Relaxed surfaces of EuGaSiH (P3m1)

Miller indices refer to the conventional cell with roughly a = 4.2 Å, c = 4.6 Å. A slab's termination, or an adsorbate's site, needn't be the most stable one. Unless it was free, the lattice is the bulk crystal's, which may come from another functional.

A (0001) slab (3 Eu, 3 Ga, 3 H and 3 Si atoms, net moment 20.9 μB), relaxed in r2SCAN with the first 4 atoms held:
12
Lattice="4.1321 0 0 -2.066 3.5785 0 0 0 27.7741" pbc="T T F"
Ga 0 2.386 12.423
Si 2.066 1.193 12.872
Eu 0 0 14.978
H 0 2.386 15.351
Ga 0 2.386 7.866
Si 2.066 1.193 8.124
Eu 0 0 10.316
H 0 2.386 10.657
Ga 0 2.386 17.103
Si 2.066 1.193 17.571
Eu 0 0 19.61
H 0 2.386 20.441

A (01-11) slab (4 Eu, 4 Ga, 4 H and 4 Si atoms, net moment 26.5 μB), relaxed in r2SCAN with the first 8 atoms held:
16
Lattice="4.1321 0 0 -2.066 5.902 0 0 0 25.068" pbc="T T F"
Ga 0 4.596 10.576
Eu 2.066 2.172 10.924
Si 2.066 5.676 11.252
H 0 3.191 11.647
Ga 0 0.864 13.421
Eu 0 4.341 13.77
Si 2.066 1.944 14.098
H 2.066 5.361 14.492
Ga 2.066 2.348 7.633
Eu 0 0.019 8.154
Si 0 3.455 8.366
H 2.066 0.978 8.86
Ga 2.066 3.108 16.391
Eu 0 0.668 16.559
Si 0 4.288 16.879
H 2.066 1.678 17.304

A (10-12) slab (6 Eu, 6 Ga, 6 H and 6 Si atoms, net moment 41.6 μB), relaxed in r2SCAN with the first 10 atoms held:
24
Lattice="4.1321 0 0 0 8.5587 0 0 0 26.7816" pbc="T T F"
Si 0 7.984 11.202
Eu 0 2.575 11.655
Ga 0 5.743 12.135
H 2.066 1.782 12.621
Si 2.066 4.992 13.164
Eu 2.066 8.142 13.617
Ga 2.066 2.751 14.098
H 0 7.348 14.583
Si 0 1.999 15.127
Eu 0 5.149 15.58
H 2.066 7.408 7.946
Eu 0 0.098 8.069
Ga 0 3.685 8.491
Si 2.066 2.401 9.008
Eu 2.066 5.688 9.698
Ga 2.066 0.448 10.481
H 0 4.75 10.524
Ga 0 8.288 16.127
H 2.066 4.381 16.412
Si 2.066 7.614 17.201
Eu 2.066 2.253 17.478
Ga 2.066 5.33 18.023
H 0 2.962 18.687
Si 0 4.507 18.98

A (11-20) slab (5 Eu, 5 Ga, 5 H and 5 Si atoms, net moment 35 μB), relaxed in r2SCAN:
20
Lattice="4.6935 0 0 0 7.157 0 0 0 23.7241" pbc="T T F"
H 2.412 5.578 6.565
Si 2.198 2.195 7.547
Eu 4.416 0.033 7.699
Ga 2.166 4.53 7.767
Ga 1.963 1.172 9.733
H 0.108 1.087 9.792
Eu 4.48 3.444 9.82
Si 2.238 5.874 9.753
Si 2.297 2.286 11.862
H 0.115 4.687 11.862
Ga 1.936 4.696 11.862
Eu 4.454 7.092 11.862
H 0.108 1.087 13.932
Eu 4.48 3.444 13.905
Ga 1.963 1.172 13.991
Si 2.238 5.874 13.971
Eu 4.416 0.033 16.025
Ga 2.166 4.53 15.957
Si 2.198 2.195 16.177
H 2.412 5.578 17.159

A (12-32) slab (9 Eu, 9 Ga, 9 H and 9 Si atoms, net moment 61 μB), relaxed in r2SCAN with the first 15 atoms held:
36
Lattice="6.2532 0 0 0.7923 9.4708 0 0 0 25.7167" pbc="T T F"
H 5.17 5.685 10.956
Ga 4.338 0.698 11.246
Si 6.832 8.446 11.412
Eu 1.367 1.69 11.923
H 3.804 9.405 12.128
Ga 2.973 4.418 12.417
Si 4.675 2.695 12.584
Eu 6.255 5.41 13.095
H 1.647 3.654 13.299
Ga 1.607 8.138 13.589
Si 3.309 6.415 13.756
Eu 4.89 9.129 14.267
H 6.535 7.374 14.471
Ga 5.703 2.387 14.761
Si 1.152 0.664 14.928
H 2.575 8.523 6.835
Ga 3.827 8.332 7.83
Si 5.229 6.496 7.876
H 0.336 2.467 8.044
Eu 7.016 9.308 8.367
Ga 1.663 2.718 8.972
Si 3.213 0.931 9.077
Eu 4.822 3.812 9.493
Ga 6.449 6.502 9.972
Si 1.834 4.693 10.234
Eu 3.506 7.397 10.864
Eu 2.713 3.385 15.504
H 4.359 1.6 15.623
Ga 4.4 6.042 16.086
Si 6.095 4.292 16.228
Eu 1.448 7.18 16.567
H 2.995 5.397 16.796
Ga 2.377 0.555 17.207
Si 4.831 8.181 17.185
Eu 5.562 1.307 17.6
H 1.828 9.206 17.945

A (11-22) slab (7 Eu, 7 Ga, 7 H and 7 Si atoms, net moment 47.1 μB), relaxed in r2SCAN with the first 12 atoms held:
28
Lattice="6.2532 0 0 0 7.157 0 0 0 25.1478" pbc="T T F"
Ga 5.13 4.771 10.831
Eu 2.16 3.578 10.969
Si 5.467 2.386 11.128
H 2.439 1.193 11.215
Ga 3.765 1.193 12.382
Eu 0.794 0 12.519
Si 4.102 5.964 12.679
H 1.074 4.771 12.766
Ga 2.4 4.771 13.933
Eu 5.682 3.578 14.07
Si 2.736 2.386 14.229
H 5.962 1.193 14.316
Ga 2.103 4.829 7.919
Eu 4.994 3.568 7.998
H 5.206 1.254 8.125
Si 2.064 2.431 8.05
Ga 0.309 1.166 9.159
Eu 3.551 0.057 9.379
Si 0.547 5.915 9.479
H 3.772 4.791 9.607
Eu 4.404 0.157 15.689
Si 1.335 5.97 15.758
Ga 1.319 1.241 15.926
Ga 6.073 4.685 17.013
H 2.697 1.276 17.059
Eu 2.971 3.555 17.127
Si 5.854 2.406 17.221
H 4.715 5.499 17.491
